Relaxed structures: Pna21 MgSiN2(010) on Pcca BiGaO3(010)

2 cells of MgSiN2(010) on 1 of BiGaO3(010), with [100] along [100]; the film is strained by +2.9% and −0.7% in the plane and −0.9% along its normal. The learned potential PET-MAD placed the film on the substrate, for up to three pairs of terminations. DFT then relaxed up to 6 Å on each side of the interface, with the rest of the substrate held and the rest of the film rigid, and the same atoms of each slab alone.

The interface (16 Bi, 16 Ga, 24 Mg, 48 N, 48 O and 24 Si atoms), relaxed in r2SCAN+rVV10:
176
Lattice="5.4134 0 0 0 9.8779 0 0 0 53.76" pbc="T T F"
Bi 4.072 3.825 7.296
Bi 4.05 8.764 7.298
O 3.365 0.683 7.989
O 2.163 4.088 7.993
O 4.756 5.623 7.986
O 0.546 9.03 7.993
O 5.036 2.805 8.943
O 3.084 7.744 8.943
Ga 1.305 3.537 9.482
Ga 1.401 8.476 9.483
Ga 3.898 1.407 9.556
Ga 4.221 6.343 9.557
O 2.5 2.376 10.316
O 0.205 7.316 10.316
O 4.879 0.551 10.86
O 0.538 4.495 10.876
O 3.241 5.491 10.863
O 2.169 9.433 10.877
Bi 1.331 1.16 12.089
Bi 4.071 3.86 12.076
Bi 1.375 6.098 12.088
Bi 4.05 8.799 12.073
O 3.219 0.504 13.271
O 2.194 4.435 13.271
O 4.901 5.443 13.271
O 0.512 9.374 13.271
O 0 2.47 13.937
O 2.707 7.408 13.937
Ga 4.06 1.39 14.655
Ga 1.353 3.549 14.655
Ga 4.06 6.329 14.655
Ga 1.353 8.488 14.655
O 2.707 2.47 15.373
O 0 7.408 15.373
O 4.901 0.504 16.039
O 0.512 4.435 16.039
O 3.219 5.443 16.039
O 2.194 9.374 16.039
Bi 1.353 1.125 17.227
Bi 4.06 3.814 17.227
Bi 1.353 6.064 17.227
Bi 4.06 8.753 17.227
O 3.219 0.504 18.414
O 2.194 4.435 18.414
O 4.901 5.443 18.414
O 0.512 9.374 18.414
O 0 2.47 19.08
O 2.707 7.408 19.08
Ga 4.06 1.39 19.798
Ga 1.353 3.549 19.798
Ga 4.06 6.329 19.798
Ga 1.353 8.488 19.798
O 2.707 2.47 20.516
O 0 7.408 20.516
O 4.901 0.504 21.183
O 0.512 4.435 21.183
O 3.219 5.443 21.183
O 2.194 9.374 21.183
Bi 4.029 3.802 22.299
Bi 1.314 6.017 22.402
Bi 4.059 8.784 22.36
Bi 1.372 1.125 22.451
O 2.133 4.282 23.472
O 4.86 5.376 23.487
O 0.562 9.321 23.522
O 3.307 0.636 23.574
O 2.716 7.402 24.106
O 0.495 2.189 24.832
Ga 3.952 6.221 24.848
Ga 1.335 8.401 24.897
Ga 4.196 1.389 25.032
Ga 1.716 3.746 25.23
O 0.019 7.175 25.492
O 3.066 2.568 25.924
O 3.003 5.184 25.983
O 4.813 0.102 26.208
O 0.437 4.423 26.471
O 2.038 8.937 26.473
Bi 1.081 1.113 27.069
Bi 1.115 6.292 27.211
Mg 4.076 3.886 27.265
Mg 3.819 8.833 27.41
N 4.819 7.189 28.425
N 4.946 2.199 28.489
N 2.988 0.077 28.906
N 3.063 4.917 28.875
Si 3.546 1.617 29.135
Si 3.49 6.492 29.117
N 2.552 7.449 30.139
N 2.577 2.517 30.174
Mg 0.637 1.869 30.304
Mg 0.596 6.846 30.336
Si 2.449 4.258 30.361
Si 2.422 9.206 30.366
N 0.825 4.756 30.618
N 0.791 9.646 30.621
N 3.482 4.712 31.727
N 3.46 9.636 31.73
Si 5.196 4.28 31.915
Si 5.173 9.21 31.931
Mg 3.316 1.865 32.037
Mg 3.296 6.803 32.031
N 5.266 2.54 32.115
N 5.239 7.475 32.136
N 0.359 0.073 33.386
N 0.37 5.006 33.388
Mg 2.33 4.354 33.512
Mg 2.319 9.292 33.517
Si 0.474 1.799 33.554
Si 0.472 6.729 33.561
N 2.186 2.239 33.74
N 2.186 7.178 33.74
N 4.893 2.239 34.957
N 4.893 7.178 34.957
Si 3.178 1.806 35.14
Si 3.178 6.744 35.14
Mg 5.029 4.346 35.169
Mg 5.029 9.285 35.169
N 3.071 0.082 35.33
N 3.071 5.021 35.33
N 2.525 2.547 36.56
N 2.525 7.486 36.56
Mg 0.576 1.874 36.729
Mg 0.576 6.813 36.729
Si 2.428 4.273 36.75
Si 2.428 9.212 36.75
N 0.719 4.702 36.94
N 0.719 9.641 36.94
N 3.425 4.704 38.147
N 3.425 9.643 38.147
Si 5.134 4.273 38.337
Si 5.134 9.212 38.337
Mg 3.283 1.875 38.358
Mg 3.283 6.814 38.358
N 5.232 2.547 38.526
N 5.232 7.486 38.526
N 0.364 0.08 39.758
N 0.364 5.019 39.758
Si 0.471 1.805 39.946
Mg 2.322 4.347 39.919
Si 0.471 6.744 39.946
Mg 2.322 9.286 39.919
N 2.186 2.239 40.129
N 2.186 7.178 40.129
N 4.893 2.239 41.346
N 4.893 7.178 41.346
Si 3.178 1.806 41.529
Si 3.178 6.744 41.529
Mg 5.029 4.346 41.557
Mg 5.029 9.285 41.557
N 3.078 0.081 41.719
N 3.078 5.019 41.719
N 2.542 2.548 42.953
N 2.542 7.487 42.953
Mg 0.588 1.887 43.068
Si 2.435 4.272 43.143
Mg 0.588 6.826 43.068
Si 2.435 9.211 43.143
N 0.719 4.709 43.314
N 0.719 9.648 43.314
N 3.427 4.705 44.543
N 3.427 9.645 44.543
Si 5.13 4.298 44.722
Si 5.13 9.237 44.722
Mg 3.328 1.869 44.793
Mg 3.328 6.808 44.793
N 5.223 2.57 44.894
N 5.223 7.508 44.894
Si 0.772 1.73 45.998
Si 0.772 6.669 45.998
N 0.394 0.109 46.113
N 0.394 5.048 46.113
Mg 2.305 4.294 46.33
Mg 2.305 9.233 46.33
N 2.237 2.27 46.476
N 2.237 7.209 46.476

The strained slab of Pna21 MgSiN2(010) alone (24 Mg, 48 N and 24 Si atoms), relaxed in r2SCAN+rVV10:
96
Lattice="5.4134 0 0 0 9.8779 0 0 0 32" pbc="T T F"
N 4.934 2.275 7.064
N 4.934 7.214 7.064
Mg 5.012 4.302 7.202
Mg 5.012 9.241 7.202
N 3.095 0.109 7.425
N 3.095 5.048 7.424
Si 3.469 1.73 7.54
Si 3.469 6.669 7.54
N 2.501 2.572 8.642
N 2.501 7.511 8.642
Mg 0.606 1.872 8.745
Mg 0.606 6.811 8.745
Si 2.413 4.303 8.814
Si 2.412 9.242 8.814
N 0.708 4.716 8.996
N 0.708 9.655 8.996
N 3.413 4.715 10.225
N 3.413 9.654 10.225
Si 5.129 4.277 10.394
Si 5.129 9.216 10.394
Mg 3.283 1.893 10.467
Mg 3.283 6.832 10.467
N 5.237 2.549 10.582
N 5.237 7.488 10.582
N 0.359 0.082 11.821
N 0.359 5.021 11.821
Si 0.462 1.809 12.008
Mg 2.308 4.354 11.988
Si 0.462 6.748 12.008
Mg 2.308 9.293 11.988
N 2.175 2.245 12.196
N 2.175 7.184 12.196
N 4.882 2.245 13.414
N 4.882 7.184 13.414
Si 3.168 1.812 13.596
Mg 5.019 4.353 13.625
Si 3.168 6.751 13.596
Mg 5.019 9.291 13.625
N 3.061 0.088 13.786
N 3.061 5.027 13.786
N 2.515 2.554 15.017
N 2.515 7.492 15.017
Mg 0.566 1.881 15.185
Si 2.418 4.279 15.207
Mg 0.566 6.819 15.185
Si 2.418 9.218 15.207
N 0.709 4.708 15.397
N 0.709 9.647 15.397
N 3.414 4.71 16.604
N 3.414 9.649 16.604
Mg 3.273 1.881 16.815
Si 5.123 4.279 16.793
Mg 3.273 6.82 16.815
Si 5.123 9.218 16.793
N 5.222 2.554 16.982
N 5.222 7.493 16.982
N 0.354 0.086 18.214
N 0.354 5.025 18.214
Si 0.461 1.811 18.402
Mg 2.311 4.354 18.375
Si 0.461 6.75 18.402
Mg 2.311 9.293 18.375
N 2.175 2.245 18.585
N 2.175 7.184 18.585
N 4.882 2.245 19.802
N 4.882 7.184 19.802
Si 3.168 1.812 19.985
Mg 5.019 4.353 20.014
Si 3.168 6.751 19.985
Mg 5.019 9.291 20.014
N 3.067 0.087 20.176
N 3.067 5.026 20.176
N 2.531 2.554 21.41
N 2.531 7.493 21.41
Mg 0.577 1.893 21.524
Mg 0.577 6.832 21.524
Si 2.425 4.279 21.599
Si 2.425 9.218 21.599
N 0.708 4.715 21.77
N 0.708 9.654 21.77
N 3.416 4.712 22.999
N 3.416 9.651 22.999
Mg 3.317 1.875 23.25
Si 5.12 4.304 23.179
Mg 3.317 6.814 23.25
Si 5.12 9.243 23.179
N 5.212 2.576 23.351
N 5.212 7.515 23.351
Si 0.762 1.736 24.455
Si 0.762 6.675 24.455
N 0.384 0.115 24.569
N 0.384 5.054 24.569
Mg 2.295 4.301 24.786
Mg 2.295 9.239 24.786
N 2.226 2.276 24.933
N 2.226 7.215 24.933

The interface (16 Bi, 16 Ga, 24 Mg, 48 N, 48 O and 24 Si atoms), relaxed in r2SCAN+rVV10:
176
Lattice="5.4134 0 0 0 9.8779 0 0 0 53.76" pbc="T T F"
Bi 4.072 3.825 7.245
Bi 4.05 8.764 7.248
O 3.365 0.683 7.938
O 2.163 4.088 7.942
O 4.756 5.623 7.935
O 0.546 9.03 7.942
O 5.036 2.805 8.893
O 3.084 7.744 8.893
Ga 1.305 3.537 9.432
Ga 1.401 8.476 9.433
Ga 3.898 1.407 9.506
Ga 4.221 6.343 9.507
O 2.5 2.376 10.266
O 0.205 7.316 10.265
O 4.879 0.551 10.809
O 0.538 4.495 10.826
O 3.241 5.491 10.812
O 2.169 9.433 10.827
Bi 1.331 1.16 12.039
Bi 4.071 3.86 12.026
Bi 1.375 6.098 12.038
Bi 4.05 8.799 12.023
O 3.219 0.504 13.22
O 2.194 4.435 13.22
O 4.901 5.443 13.22
O 0.512 9.374 13.22
O 0 2.47 13.887
O 2.707 7.408 13.887
Ga 4.06 1.39 14.605
Ga 1.353 3.549 14.605
Ga 4.06 6.329 14.605
Ga 1.353 8.488 14.605
O 2.707 2.47 15.322
O 0 7.408 15.322
O 4.901 0.504 15.989
O 0.512 4.435 15.989
O 3.219 5.443 15.989
O 2.194 9.374 15.989
Bi 1.353 1.125 17.176
Bi 4.06 3.814 17.176
Bi 1.353 6.064 17.176
Bi 4.06 8.753 17.176
O 3.219 0.504 18.363
O 2.194 4.435 18.363
O 4.901 5.443 18.363
O 0.512 9.374 18.363
O 0 2.47 19.03
O 2.707 7.408 19.03
Ga 4.06 1.39 19.748
Ga 1.353 3.549 19.748
Ga 4.06 6.329 19.748
Ga 1.353 8.488 19.748
O 2.707 2.47 20.465
O 0 7.408 20.465
O 4.901 0.504 21.132
O 0.512 4.435 21.132
O 3.219 5.443 21.132
O 2.194 9.374 21.132
Bi 4.038 3.849 22.287
Bi 1.312 6.056 22.33
Bi 4.028 8.787 22.308
Bi 1.34 1.13 22.38
O 3.285 0.644 23.438
O 2.14 4.344 23.408
O 4.843 5.508 23.461
O 0.557 9.273 23.49
O 2.699 7.52 24.246
O 0.483 2.19 24.469
Ga 4.219 1.397 24.83
Ga 3.967 6.333 24.879
Ga 1.244 8.456 24.992
Ga 1.712 3.616 25.061
O 3.157 2.597 25.731
O 0.053 7.147 25.7
O 3.017 5.197 25.938
O 4.792 0.106 26.01
O 0.549 4.159 26.424
O 1.986 9.227 26.516
Bi 0.983 1.163 26.983
Mg 4.002 4.037 27.173
Bi 1.254 6.023 27.245
Mg 3.65 9.286 27.568
N 4.871 5.528 28.518
N 4.972 0.602 28.621
N 3.078 2.806 28.915
N 3.075 7.799 28.978
Si 4.533 2.073 29.244
Si 4.511 6.997 29.183
N 0.332 7.708 30.132
N 0.347 2.808 30.163
Si 2.091 2.377 30.326
Mg 0.272 4.852 30.348
Si 2.077 7.313 30.352
Mg 0.331 9.761 30.38
N 2.192 0.696 30.574
N 2.162 5.631 30.57
N 2.731 3.147 31.753
N 2.707 8.089 31.774
Si 2.843 4.876 31.938
Mg 4.675 2.458 32.024
Mg 4.662 7.404 32.013
Si 2.852 9.82 31.95
N 4.585 0.343 32.146
N 4.57 5.294 32.145
N 1.873 0.361 33.385
N 1.868 5.289 33.379
Mg 1.999 2.477 33.577
Si 0.155 4.873 33.552
Mg 1.992 7.402 33.587
Si 0.164 9.811 33.559
N 0.047 3.145 33.75
N 0.047 8.084 33.75
N 4.914 0.671 34.98
N 4.914 5.61 34.98
Mg 2.965 4.937 35.149
Mg 2.965 9.876 35.149
Si 4.817 2.397 35.17
Si 4.817 7.336 35.17
N 3.108 2.826 35.36
N 3.108 7.765 35.36
N 0.4 2.828 36.567
N 0.4 7.767 36.567
Si 2.109 2.397 36.756
Mg 0.259 4.938 36.778
Si 2.109 7.336 36.756
Mg 0.259 9.877 36.778
N 2.208 0.671 36.946
N 2.208 5.61 36.946
N 2.753 3.143 38.178
N 2.753 8.082 38.178
Mg 4.711 2.471 38.339
Mg 4.711 7.41 38.339
Si 2.86 4.868 38.366
Si 2.86 9.807 38.366
N 4.574 0.363 38.548
N 4.574 5.302 38.548
N 1.868 0.363 39.766
N 1.868 5.302 39.766
Si 0.154 4.868 39.948
Si 0.154 9.807 39.948
Mg 2.005 2.47 39.977
Mg 2.005 7.409 39.977
N 0.047 3.145 40.139
N 0.047 8.084 40.139
N 4.914 0.671 41.369
N 4.914 5.61 41.369
Mg 2.965 4.937 41.538
Mg 2.965 9.876 41.538
Si 4.817 2.397 41.559
Si 4.817 7.336 41.559
N 3.107 2.832 41.753
N 3.107 7.771 41.753
N 0.396 2.822 42.962
N 0.396 7.761 42.962
Mg 0.268 0.001 43.134
Si 2.111 2.393 43.148
Mg 0.268 4.94 43.134
Si 2.111 7.332 43.148
N 2.228 0.663 43.32
N 2.228 5.602 43.32
N 2.752 3.133 44.582
N 2.752 8.072 44.582
Mg 4.689 2.437 44.778
Si 2.851 4.858 44.761
Mg 4.689 7.376 44.778
Si 2.851 9.797 44.761
N 4.556 0.378 44.945
N 4.556 5.317 44.945
Si 0.289 4.657 46.043
Si 0.289 9.596 46.043
N 1.835 0.406 46.088
N 1.835 5.345 46.088
Mg 1.907 2.415 46.36
Mg 1.907 7.354 46.36
N 0.05 3.12 46.528
N 0.05 8.059 46.528

The strained slab of Pna21 MgSiN2(010) alone (24 Mg, 48 N and 24 Si atoms), relaxed in r2SCAN+rVV10:
96
Lattice="5.4134 0 0 0 9.8779 0 0 0 32" pbc="T T F"
N 4.906 0.675 7.02
N 4.906 5.614 7.02
Mg 3.047 4.908 7.196
Mg 3.047 9.847 7.196
Si 4.672 2.212 7.511
N 3.125 2.903 7.476
Si 4.672 7.151 7.511
N 3.125 7.842 7.476
N 0.408 2.873 8.612
N 0.408 7.812 8.612
Si 2.111 2.411 8.802
Mg 0.271 4.93 8.768
Si 2.11 7.35 8.802
Mg 0.271 9.869 8.768
N 2.207 0.684 8.979
N 2.207 5.623 8.979
N 2.734 3.152 10.247
N 2.734 8.091 10.247
Mg 4.694 2.495 10.42
Si 2.853 4.883 10.41
Mg 4.694 7.434 10.42
Si 2.853 9.822 10.41
N 4.57 0.379 10.59
N 4.571 5.318 10.59
N 1.861 0.389 11.811
N 1.861 5.328 11.811
Mg 1.992 2.489 12.038
Si 0.15 4.894 11.992
Mg 1.992 7.428 12.038
Si 0.15 9.832 11.992
N 0.044 3.168 12.189
N 0.044 8.107 12.189
N 4.912 0.694 13.419
N 4.912 5.633 13.419
Mg 2.963 0.021 13.588
Si 4.815 2.42 13.609
Mg 2.963 4.96 13.588
Si 4.815 7.359 13.609
N 3.106 2.849 13.799
N 3.106 7.788 13.799
N 0.398 2.851 15.006
N 0.398 7.79 15.006
Mg 0.256 0.022 15.217
Si 2.107 2.42 15.195
Mg 0.256 4.961 15.217
Si 2.107 7.359 15.195
N 2.205 0.695 15.384
N 2.205 5.633 15.384
N 2.751 3.166 16.616
N 2.751 8.105 16.616
Mg 4.708 2.494 16.778
Si 2.858 4.891 16.805
Mg 4.708 7.433 16.778
Si 2.858 9.83 16.805
N 4.572 0.386 16.987
N 4.572 5.325 16.987
N 1.866 0.386 18.205
N 1.866 5.324 18.205
Mg 2.002 2.493 18.416
Si 0.151 4.891 18.387
Mg 2.002 7.432 18.416
Si 0.151 9.83 18.387
N 0.044 3.168 18.577
N 0.044 8.107 18.577
N 4.912 0.694 19.808
N 4.912 5.633 19.808
Mg 2.963 0.021 19.976
Si 4.815 2.42 19.998
Mg 2.963 4.96 19.976
Si 4.815 7.359 19.998
N 3.104 2.854 20.192
N 3.104 7.793 20.192
N 0.393 2.845 21.401
N 0.393 7.784 21.401
Mg 0.266 0.024 21.573
Si 2.108 2.416 21.587
Mg 0.266 4.963 21.573
Si 2.108 7.355 21.587
N 2.225 0.686 21.759
N 2.225 5.625 21.759
N 2.749 3.156 23.021
N 2.749 8.095 23.021
Mg 4.687 2.46 23.217
Si 2.849 4.881 23.2
Mg 4.687 7.399 23.217
Si 2.849 9.82 23.2
N 4.553 0.401 23.384
N 4.553 5.34 23.384
N 1.833 0.429 24.527
Si 0.286 4.68 24.482
N 1.833 5.368 24.527
Si 0.286 9.619 24.482
Mg 1.904 2.438 24.799
Mg 1.904 7.377 24.799
N 0.047 3.143 24.967
N 0.047 8.082 24.967
